Relaxed structures: I4/mcm Ta5Si3(110) on P3121 AlAsO4(01-12)

2 cells of Ta5Si3(110) on 1 of AlAsO4(01-12), with [001] along [2-1-10]; the film is strained by +0.5% and −2.4% in the plane and +0.7% along its normal. The learned potential PET-MAD placed the film on the substrate, for up to three pairs of terminations. DFT then relaxed up to 6 Å on each side of the interface, with the rest of the substrate held and the rest of the film rigid, and the same atoms of each slab alone.

The interface (18 Al, 18 As, 72 O, 24 Si and 40 Ta atoms), relaxed in r2SCAN+rVV10:
172
Lattice="4.9585 0 0 0 14.1191 0 0 0 48" pbc="T T F"
O 3.459 9.316 6.976
O 2.095 3.025 7.442
O 4.76 0.698 7.882
O 4.281 5.431 7.871
O 1.508 7.55 7.894
As 2.613 8.801 8.25
As 3.171 4.163 8.277
Al 0.727 2.214 8.36
O 2.534 13.107 8.426
Al 0.78 6.212 8.734
O 0.008 12.183 8.739
As 4.095 13.603 8.834
O 4.285 3.105 8.979
O 1.953 4.907 9.141
O 1.782 10.094 9.067
Al 1.63 11.778 9.16
O 3.569 8.296 9.6
O 1.459 1.613 9.829
O 0.967 6.855 10.384
O 3.972 13.967 10.489
O 1.796 12.07 11.129
Al 3.614 8.933 11.212
O 4.242 5.036 11.298
As 1.125 1.987 11.428
O 4.547 10.475 11.536
Al 2.819 13.523 11.726
O 1.927 3.401 11.805
As 0.222 6.349 11.774
O 4.486 2.2 11.866
O 2.071 9.417 11.926
O 1.722 0.654 12.245
Al 3.6 3.691 12.163
O 4.238 7.649 12.23
As 1.114 10.758 12.154
O 1.236 5.972 13.067
O 3.72 13.052 13.141
O 1.241 11.162 13.786
O 3.716 4.123 13.86
O 1.759 2.447 14.697
O 4.201 9.442 14.681
Al 1.12 6.404 14.764
As 3.593 13.457 14.773
O 4.437 0.767 15.068
O 2.001 7.886 15.09
As 2.731 3.742 15.168
Al 0.239 10.801 15.168
O 2.001 13.716 15.245
O 4.437 6.716 15.267
Al 1.12 1.079 15.572
O 1.759 5.036 15.638
As 3.593 8.146 15.562
O 4.201 12.161 15.654
O 3.716 3.36 16.476
O 1.241 10.44 16.549
O 3.72 8.55 17.194
O 1.236 1.511 17.268
O 1.722 6.83 18.09
O 4.238 13.954 18.105
Al 3.6 3.792 18.172
As 1.114 10.845 18.181
O 4.48 5.274 18.498
O 1.958 12.274 18.477
As 0.252 1.13 18.576
Al 2.718 8.189 18.576
O 1.958 4.104 18.675
O 4.48 11.104 18.654
O 4.238 2.424 19.047
As 1.114 5.533 18.971
Al 3.6 12.586 18.98
O 1.722 9.549 19.062
O 1.236 0.748 19.884
O 3.72 7.828 19.958
O 1.241 5.938 20.603
O 3.716 13.018 20.676
O 1.795 11.374 21.455
Al 1.153 1.187 21.592
As 3.571 8.285 21.561
O 4.4 9.725 21.721
O 4.232 4.238 21.784
O 2.044 2.661 22
Al 0.259 5.663 22.017
O 1.986 8.527 22.045
As 2.754 12.641 21.995
O 4.482 1.509 22.143
Al 1.066 10.023 22.278
O 1.8 13.941 22.438
As 3.615 2.882 22.54
O 4.215 7.024 22.454
O 3.74 12.279 23.306
O 1.379 5.434 23.384
O 0.967 10.48 23.921
O 3.663 3.127 24.216
O 1.505 1.435 25.001
As 0.984 5.636 24.991
Al 3.565 12.492 25.039
O 4.329 8.585 25.083
O 4.309 5.865 25.23
O 1.892 12.935 25.345
As 0.601 9.802 25.441
Al 2.517 2.748 25.477
O 1.482 4.206 25.803
O 1.831 6.919 25.784
O 4.429 13.841 25.885
O 4.17 11.066 25.954
Al 3.622 7.337 26.06
As 1.284 0.194 26.21
O 2.814 2.589 27.254
O 0.41 8.81 27.8
Ta 1.512 4.086 28.007
Ta 4.066 11.004 28.011
Ta 4.092 13.757 27.966
Si 4.106 5.476 28.148
Ta 1.626 6.956 28.065
Si 1.696 12.32 28.223
Ta 1.623 0.871 28.712
Ta 4.084 2.912 28.923
Ta 3.994 7.976 29.051
Ta 1.657 9.879 29.091
Si 4.126 0.688 30.412
Si 1.621 3.035 30.422
Ta 0.38 5.393 30.506
Ta 2.857 5.395 30.498
Si 4.096 10.157 30.534
Ta 0.39 12.475 30.533
Ta 2.872 12.476 30.536
Si 1.616 7.708 30.576
Ta 1.631 0.865 31.898
Ta 4.097 2.87 31.873
Ta 4.096 7.909 31.936
Ta 1.616 9.966 31.945
Si 4.094 5.383 32.825
Si 1.623 12.475 32.843
Ta 1.618 3.948 32.976
Ta 1.613 6.84 33.032
Ta 4.106 11.028 33.016
Ta 4.108 13.924 32.967
Si 0.381 1.873 34.014
Si 2.86 1.875 34.013
Si 0.381 8.934 34.013
Si 2.86 8.933 34.014
Ta 4.101 3.962 35.03
Ta 4.098 6.846 35.031
Ta 1.622 11.022 35.03
Ta 1.619 13.906 35.031
Si 1.621 5.404 35.218
Si 4.1 12.463 35.218
Ta 4.1 0.859 36.094
Ta 1.621 2.89 36.093
Ta 1.62 7.919 36.094
Ta 4.101 9.95 36.093
Si 1.618 0.676 37.538
Si 4.097 3.072 37.539
Ta 0.385 5.404 37.549
Ta 2.857 5.404 37.55
Si 4.097 7.735 37.538
Si 1.618 10.132 37.539
Ta 0.378 12.464 37.55
Ta 2.864 12.463 37.549
Ta 4.105 0.843 38.959
Ta 1.624 2.903 38.957
Ta 1.626 7.902 38.959
Ta 4.104 9.963 38.957
Ta 4.105 3.958 40.01
Si 1.625 5.402 39.989
Ta 4.106 6.851 40.009
Ta 1.626 11.018 40.01
Si 4.104 12.462 39.989
Ta 1.627 13.91 40.009
Si 0.384 1.874 41.074
Si 2.863 1.875 41.072
Si 0.384 8.934 41.072
Si 2.863 8.933 41.074

The strained slab of I4/mcm Ta5Si3(110) alone (24 Si and 40 Ta atoms), relaxed in r2SCAN+rVV10:
64
Lattice="4.9585 0 0 0 14.1191 0 0 0 26.88" pbc="T T F"
Si 4.041 5.406 6.927
Si 1.562 12.465 6.927
Ta 1.562 3.984 6.984
Ta 1.562 6.827 6.985
Ta 4.041 11.043 6.984
Ta 4.041 13.885 6.985
Ta 1.562 0.888 7.928
Ta 4.04 2.864 7.928
Ta 4.042 7.948 7.927
Ta 1.562 9.924 7.928
Si 4.041 0.67 9.373
Si 1.561 3.084 9.372
Ta 0.321 5.407 9.369
Ta 2.801 5.406 9.369
Si 1.562 7.73 9.373
Si 4.04 10.143 9.373
Ta 0.322 12.465 9.37
Ta 2.8 12.466 9.37
Ta 1.561 0.849 10.786
Ta 4.04 2.904 10.787
Ta 4.04 7.908 10.787
Ta 1.56 9.964 10.787
Si 4.04 5.406 11.703
Si 1.561 12.466 11.703
Ta 1.56 3.953 11.883
Ta 1.561 6.859 11.883
Ta 4.039 11.013 11.883
Ta 4.04 13.918 11.883
Si 0.321 1.875 12.89
Si 2.8 1.877 12.889
Si 0.321 8.936 12.889
Si 2.8 8.935 12.89
Ta 4.042 3.964 13.905
Ta 4.039 6.848 13.906
Ta 1.562 11.024 13.905
Ta 1.56 13.907 13.906
Si 1.561 5.406 14.093
Si 4.041 12.465 14.093
Ta 4.04 0.861 14.969
Ta 1.562 2.892 14.968
Ta 1.561 7.92 14.969
Ta 4.041 9.952 14.968
Si 1.559 0.677 16.414
Si 4.038 3.074 16.415
Ta 0.326 5.405 16.424
Ta 2.797 5.406 16.425
Si 4.038 7.737 16.414
Si 1.558 10.133 16.415
Ta 0.318 12.465 16.425
Ta 2.805 12.465 16.424
Ta 4.045 0.845 17.834
Ta 1.565 2.905 17.832
Ta 1.566 7.904 17.834
Ta 4.044 9.965 17.832
Ta 4.045 3.96 18.886
Si 1.565 5.404 18.864
Ta 4.046 6.852 18.884
Ta 1.566 11.02 18.886
Si 4.045 12.464 18.864
Ta 1.567 13.912 18.884
Si 0.324 1.875 19.949
Si 2.803 1.876 19.948
Si 0.324 8.936 19.948
Si 2.803 8.935 19.949

The interface (18 Al, 18 As, 72 O, 24 Si and 40 Ta atoms), relaxed in r2SCAN+rVV10:
172
Lattice="4.9585 0 0 0 14.1191 0 0 0 48" pbc="T T F"
O 3.459 9.316 7.266
O 2.095 3.025 7.732
O 4.76 0.698 8.172
O 4.281 5.431 8.161
O 1.508 7.55 8.184
As 2.613 8.801 8.54
As 3.171 4.163 8.567
Al 0.727 2.214 8.65
O 2.534 13.107 8.716
Al 0.78 6.212 9.024
O 0.008 12.183 9.028
As 4.095 13.603 9.124
O 4.285 3.105 9.269
O 1.953 4.907 9.431
O 1.782 10.094 9.357
Al 1.63 11.778 9.45
O 3.569 8.296 9.889
O 1.459 1.613 10.119
O 0.967 6.855 10.674
O 3.972 13.967 10.779
O 1.796 12.07 11.419
Al 3.614 8.933 11.502
O 4.242 5.036 11.588
As 1.125 1.987 11.717
O 4.547 10.475 11.826
Al 2.819 13.523 12.016
O 1.927 3.401 12.095
As 0.222 6.349 12.063
O 4.486 2.2 12.156
O 2.071 9.417 12.216
As 1.114 10.758 12.444
O 1.722 0.654 12.535
Al 3.6 3.691 12.453
O 4.238 7.649 12.52
O 1.236 5.972 13.357
O 3.72 13.052 13.431
O 3.716 4.123 14.149
O 1.241 11.162 14.076
O 1.759 2.447 14.987
O 4.201 9.442 14.971
Al 1.12 6.404 15.053
As 3.593 13.457 15.063
O 4.437 0.767 15.358
O 2.001 7.886 15.38
As 2.731 3.742 15.457
Al 0.239 10.801 15.457
O 2.001 13.716 15.535
O 4.437 6.716 15.557
Al 1.12 1.079 15.861
O 1.759 5.036 15.928
As 3.593 8.146 15.852
O 4.201 12.161 15.944
O 3.716 3.36 16.766
O 1.241 10.44 16.839
O 3.72 8.55 17.484
O 1.236 1.511 17.558
O 1.722 6.83 18.38
O 4.238 13.954 18.395
Al 3.6 3.792 18.462
As 1.114 10.845 18.471
O 4.48 5.274 18.788
O 1.958 12.274 18.766
As 0.252 1.13 18.866
Al 2.718 8.189 18.866
O 4.48 11.104 18.943
O 1.958 4.104 18.965
O 4.238 2.424 19.337
As 1.114 5.533 19.261
Al 3.6 12.586 19.27
O 1.722 9.549 19.352
O 1.236 0.748 20.174
O 3.72 7.828 20.248
O 1.241 5.938 20.892
O 3.716 13.018 20.966
O 1.791 11.401 21.801
Al 1.12 1.192 21.86
O 4.184 4.231 21.929
As 3.575 8.241 21.861
O 4.399 9.686 22.085
O 4.416 1.491 22.286
O 1.986 2.671 22.271
Al 0.253 5.607 22.299
O 1.986 8.512 22.312
As 2.76 12.681 22.313
Al 1.089 10.002 22.548
As 3.588 2.882 22.713
O 4.196 6.965 22.735
O 1.794 13.98 22.741
O 1.33 5.331 23.655
O 3.689 12.343 23.673
O 1.037 10.405 24.238
O 3.781 3.066 24.366
O 4.293 8.409 25.225
As 1.069 5.585 25.294
Al 3.387 12.545 25.423
As 0.225 9.796 25.546
O 4.386 5.707 25.622
O 1.705 12.774 25.703
Al 3.08 3.135 25.94
O 1.895 6.946 25.856
O 1.678 4.211 26.076
O 3.964 10.899 26.112
Al 3.624 7.17 26.407
O 4.256 13.749 26.39
O 2.173 1.824 26.709
O 1.455 9.501 26.683
O 4.253 3.19 27.238
As 0.846 12.99 27.233
Ta 3.49 0.995 28.128
Ta 1.1 2.923 28.162
Ta 0.969 8.175 28.24
Ta 3.322 10.085 28.174
Si 1.065 5.557 29.001
Si 3.414 12.61 29.083
Ta 3.555 4.121 29.194
Ta 3.482 7.057 29.239
Ta 0.93 11.226 29.324
Ta 1.119 0.024 29.44
Si 2.324 2.103 30.269
Si 4.754 2.067 30.263
Si 2.188 9.105 30.289
Si 4.662 9.132 30.264
Ta 0.966 7.017 31.247
Ta 1.025 4.149 31.26
Ta 3.43 11.182 31.279
Ta 3.514 14.107 31.274
Si 3.477 5.574 31.44
Si 0.982 12.625 31.506
Ta 3.514 3.063 32.341
Ta 1.033 1.063 32.369
Ta 3.46 8.102 32.353
Ta 0.966 10.11 32.367
Si 3.475 0.847 33.804
Si 0.998 3.265 33.806
Ta 2.238 5.587 33.805
Ta 4.716 5.586 33.805
Si 0.996 7.907 33.804
Si 3.478 10.325 33.806
Ta 2.236 12.646 33.805
Ta 4.717 12.646 33.805
Ta 0.996 1.049 35.251
Ta 3.478 3.063 35.252
Ta 3.475 8.108 35.251
Ta 0.998 10.123 35.252
Si 3.476 5.586 36.136
Si 0.997 12.646 36.136
Ta 0.998 4.129 36.313
Ta 0.997 7.046 36.311
Ta 3.478 11.189 36.313
Ta 3.476 14.105 36.311
Si 2.235 2.058 37.373
Si 4.715 2.057 37.373
Si 2.235 9.116 37.373
Si 4.714 9.117 37.373
Ta 3.477 4.154 38.282
Ta 3.475 7.021 38.281
Ta 0.998 11.214 38.282
Ta 0.996 14.08 38.281
Si 0.995 5.59 38.482
Si 3.474 12.649 38.482
Ta 3.478 1.035 39.514
Ta 1 3.084 39.509
Ta 0.998 8.094 39.514
Ta 3.479 10.143 39.509
Ta 2.239 5.586 40.721
Ta 4.71 5.587 40.718
Ta 2.231 12.647 40.718
Ta 4.718 12.646 40.721
Si 0.994 0.824 40.847
Si 3.475 3.291 40.846
Si 3.474 7.884 40.847
Si 0.996 10.35 40.846

The strained slab of I4/mcm Ta5Si3(110) alone (24 Si and 40 Ta atoms), relaxed in r2SCAN+rVV10:
64
Lattice="4.9585 0 0 0 14.1191 0 0 0 25.6" pbc="T T F"
Ta 3.448 1.088 6.519
Ta 0.969 2.745 6.519
Ta 0.968 8.148 6.519
Ta 3.448 9.805 6.519
Si 0.969 5.446 7.046
Si 3.448 12.506 7.046
Ta 3.449 3.964 7.526
Ta 3.448 6.929 7.526
Ta 0.969 11.024 7.526
Ta 0.97 13.989 7.526
Si 2.209 1.917 8.565
Si 4.688 1.917 8.565
Si 2.208 8.976 8.565
Si 4.688 8.977 8.565
Ta 0.969 4.025 9.44
Ta 0.968 6.868 9.439
Ta 3.448 11.085 9.44
Ta 3.448 13.928 9.439
Si 3.448 5.447 9.695
Si 0.969 12.506 9.695
Ta 0.969 0.909 10.601
Ta 3.448 2.925 10.601
Ta 3.448 7.968 10.601
Ta 0.969 9.985 10.601
Si 3.447 0.708 12.032
Si 0.97 3.126 12.033
Ta 2.209 5.447 12.032
Ta 4.687 5.447 12.033
Si 0.967 7.767 12.032
Si 3.449 10.185 12.033
Ta 2.208 12.507 12.033
Ta 4.688 12.507 12.032
Ta 0.967 0.909 13.478
Ta 3.449 2.924 13.479
Ta 3.447 7.969 13.478
Ta 0.969 9.983 13.479
Si 3.448 5.447 14.364
Si 0.968 12.506 14.364
Ta 0.97 3.99 14.54
Ta 0.968 6.907 14.539
Ta 3.449 11.049 14.54
Ta 3.447 13.966 14.539
Si 2.206 1.918 15.6
Si 4.686 1.917 15.601
Si 2.207 8.977 15.601
Si 4.685 8.978 15.6
Ta 3.448 4.015 16.509
Ta 3.447 6.881 16.508
Ta 0.969 11.075 16.509
Ta 0.967 13.941 16.508
Si 0.966 5.45 16.709
Si 3.445 12.51 16.709
Ta 3.449 0.895 17.742
Ta 0.971 2.944 17.737
Ta 0.969 7.955 17.742
Ta 3.45 10.004 17.737
Ta 2.21 5.447 18.948
Ta 4.682 5.448 18.945
Ta 2.202 12.508 18.945
Ta 4.689 12.507 18.948
Si 0.965 0.685 19.075
Si 3.446 3.151 19.073
Si 3.445 7.744 19.075
Si 0.967 10.211 19.073

The interface (18 Al, 18 As, 72 O, 24 Si and 40 Ta atoms), relaxed in r2SCAN+rVV10:
172
Lattice="4.9585 0 0 0 14.1191 0 0 0 48" pbc="T T F"
O 3.459 9.316 7.058
O 2.095 3.025 7.524
O 4.76 0.698 7.963
O 4.281 5.431 7.952
O 1.508 7.55 7.976
As 2.613 8.801 8.331
Al 0.727 2.214 8.442
As 3.171 4.163 8.359
O 2.534 13.107 8.508
Al 0.78 6.212 8.816
O 0.008 12.183 8.82
As 4.095 13.603 8.916
O 4.285 3.105 9.06
O 1.782 10.094 9.149
O 1.953 4.907 9.223
Al 1.63 11.778 9.241
O 3.569 8.296 9.681
O 1.459 1.613 9.911
O 0.967 6.855 10.466
O 3.972 13.967 10.571
O 1.796 12.07 11.21
Al 3.614 8.933 11.294
O 4.242 5.036 11.38
As 1.125 1.987 11.509
O 4.547 10.475 11.618
Al 2.819 13.523 11.807
O 4.486 2.2 11.948
O 1.927 3.401 11.887
As 0.222 6.349 11.855
O 2.071 9.417 12.008
Al 3.6 3.691 12.245
As 1.114 10.758 12.236
O 1.722 0.654 12.327
O 4.238 7.649 12.312
O 1.236 5.972 13.149
O 3.72 13.052 13.223
O 3.716 4.123 13.941
O 1.241 11.162 13.867
O 1.759 2.447 14.778
Al 1.12 6.404 14.845
O 4.201 9.442 14.763
As 3.593 13.457 14.854
O 4.437 0.767 15.15
As 2.731 3.742 15.249
O 2.001 7.886 15.172
Al 0.239 10.801 15.249
O 4.437 6.716 15.349
O 2.001 13.716 15.327
As 3.593 8.146 15.644
Al 1.12 1.079 15.653
O 1.759 5.036 15.72
O 4.201 12.161 15.735
O 3.716 3.36 16.557
O 1.241 10.44 16.631
O 1.236 1.511 17.35
O 3.72 8.55 17.276
O 1.722 6.83 18.172
O 4.238 13.954 18.187
Al 3.6 3.792 18.254
As 1.114 10.845 18.263
O 4.48 5.274 18.58
O 1.958 12.274 18.558
As 0.252 1.13 18.658
Al 2.718 8.189 18.658
O 4.48 11.104 18.735
O 1.958 4.104 18.757
O 4.238 2.424 19.128
As 1.114 5.533 19.052
O 1.722 9.549 19.144
Al 3.6 12.586 19.062
O 1.236 0.748 19.966
O 3.72 7.828 20.039
O 1.241 5.938 20.684
O 3.716 13.018 20.758
O 4.158 4.191 21.606
Al 1.151 1.197 21.673
As 3.625 8.231 21.672
O 1.732 11.312 21.684
Al 0.21 5.544 22.013
O 2.048 2.636 22.111
O 4.48 9.629 22.052
As 2.713 12.625 22.055
O 4.466 1.503 22.164
O 2.048 8.495 22.161
O 4.245 6.939 22.534
O 1.774 13.924 22.506
As 3.639 2.906 22.555
Al 1.156 9.934 22.609
O 1.392 5.138 23.23
O 3.585 12.211 23.42
O 3.959 3.347 24.162
O 1.272 10.22 24.366
O 0.009 0.032 24.769
As 1.257 5.662 24.8
O 2.103 1.727 24.937
O 2.088 7.115 24.968
Al 3.787 12.893 25.012
O 4.595 5.91 25.148
O 4.183 8.823 25.537
Al 2.963 3.105 25.612
As 0.293 10.093 25.726
O 1.86 4.47 25.816
Al 3.623 7.206 25.843
As 1.007 0.829 25.907
O 4.361 11.492 25.916
O 2.422 13.396 26.103
O 1.2 9.931 27.19
O 3.578 2.871 27.298
Si 2.52 13.373 27.843
Si 2.56 6.443 28.012
Si 4.954 6.416 28.046
Si 4.957 13.41 28.076
Ta 3.726 1.417 28.927
Ta 3.749 4.241 28.92
Ta 1.241 8.505 28.908
Ta 1.245 11.302 29.005
Si 1.187 2.829 29.195
Si 3.684 9.876 29.193
Ta 1.292 0.344 30.008
Ta 1.286 5.32 29.99
Ta 3.686 12.367 30.019
Ta 3.745 7.41 30.115
Si 3.737 0.494 31.44
Si 3.732 5.178 31.443
Si 1.26 7.573 31.444
Ta 0 2.837 31.505
Ta 2.485 2.84 31.479
Ta 0.005 9.919 31.506
Ta 2.479 9.917 31.524
Si 1.237 12.259 31.47
Ta 1.243 0.336 32.933
Ta 1.241 5.375 32.928
Ta 3.723 7.394 32.935
Ta 3.719 12.432 32.938
Si 1.244 2.853 33.81
Si 3.723 9.913 33.81
Ta 3.725 1.412 33.997
Ta 3.722 4.294 33.997
Ta 1.246 8.472 33.997
Ta 1.242 11.354 33.997
Si 0.005 6.382 35.015
Si 2.484 6.383 35.014
Si 0.005 13.443 35.014
Si 2.484 13.441 35.015
Ta 1.246 1.411 36.031
Ta 1.243 4.295 36.032
Ta 3.725 8.471 36.031
Ta 3.723 11.354 36.032
Si 3.72 2.854 36.218
Si 1.241 9.914 36.218
Ta 3.724 0.337 37.115
Ta 3.724 5.37 37.114
Ta 1.245 7.396 37.115
Ta 1.244 12.43 37.114
Si 1.24 0.537 38.529
Si 1.241 5.169 38.529
Si 3.72 7.597 38.529
Si 3.72 12.229 38.529
Ta 0.002 2.853 38.552
Ta 2.487 2.852 38.554
Ta 0.008 9.911 38.554
Ta 2.481 9.913 38.552
Ta 3.724 0.324 39.968
Ta 3.728 5.38 39.966
Ta 1.244 7.384 39.968
Ta 1.248 12.44 39.966
Ta 1.244 1.446 40.925
Ta 1.246 4.267 40.923
Ta 3.723 8.506 40.925
Ta 3.725 11.326 40.923
Si 3.728 2.851 40.978
Si 1.249 9.91 40.978

The strained slab of I4/mcm Ta5Si3(110) alone (24 Si and 40 Ta atoms), relaxed in r2SCAN+rVV10:
64
Lattice="4.9585 0 0 0 14.1191 0 0 0 26.88" pbc="T T F"
Si 2.477 6.436 6.92
Si 4.956 6.436 6.92
Si 2.477 13.495 6.92
Si 4.956 13.495 6.92
Ta 3.717 1.452 8.004
Si 1.237 2.906 8.01
Ta 3.716 4.359 8.004
Ta 1.237 8.512 8.004
Si 3.717 9.965 8.01
Ta 1.237 11.419 8.004
Ta 1.237 0.408 9.008
Ta 1.237 5.403 9.008
Ta 3.717 7.468 9.008
Ta 3.716 12.463 9.008
Si 3.717 0.559 10.445
Si 3.716 5.253 10.445
Si 1.237 7.619 10.445
Si 1.237 12.312 10.445
Ta 2.48 2.906 10.458
Ta 4.953 2.906 10.457
Ta 0 9.965 10.458
Ta 2.473 9.966 10.457
Ta 1.238 0.388 11.906
Ta 1.236 5.424 11.906
Ta 3.717 7.448 11.906
Ta 3.715 12.483 11.906
Si 1.237 2.906 12.784
Si 3.716 9.965 12.784
Ta 3.718 1.465 12.971
Ta 3.714 4.347 12.97
Ta 1.238 8.525 12.971
Ta 1.235 11.406 12.97
Si 2.476 6.436 13.988
Si 4.956 6.435 13.988
Si 2.476 13.494 13.988
Si 4.956 13.496 13.988
Ta 1.239 1.464 15.004
Ta 1.236 4.348 15.005
Ta 3.718 8.524 15.004
Ta 3.715 11.407 15.005
Si 3.712 2.907 15.191
Si 1.233 9.967 15.191
Ta 3.716 0.39 16.088
Ta 3.716 5.423 16.088
Ta 1.237 7.449 16.088
Ta 1.237 12.483 16.088
Si 1.233 0.59 17.502
Ta 2.479 2.905 17.528
Ta 4.953 2.906 17.526
Si 1.233 5.222 17.502
Si 3.712 7.65 17.502
Ta 0 9.964 17.528
Ta 2.473 9.966 17.526
Si 3.712 12.282 17.502
Ta 3.716 0.377 18.942
Ta 3.72 5.433 18.94
Ta 1.237 7.437 18.942
Ta 1.241 12.493 18.94
Ta 1.236 1.499 19.898
Ta 1.238 4.32 19.896
Ta 3.715 8.559 19.898
Ta 3.717 11.379 19.896
Si 3.72 2.904 19.952
Si 1.241 9.963 19.952
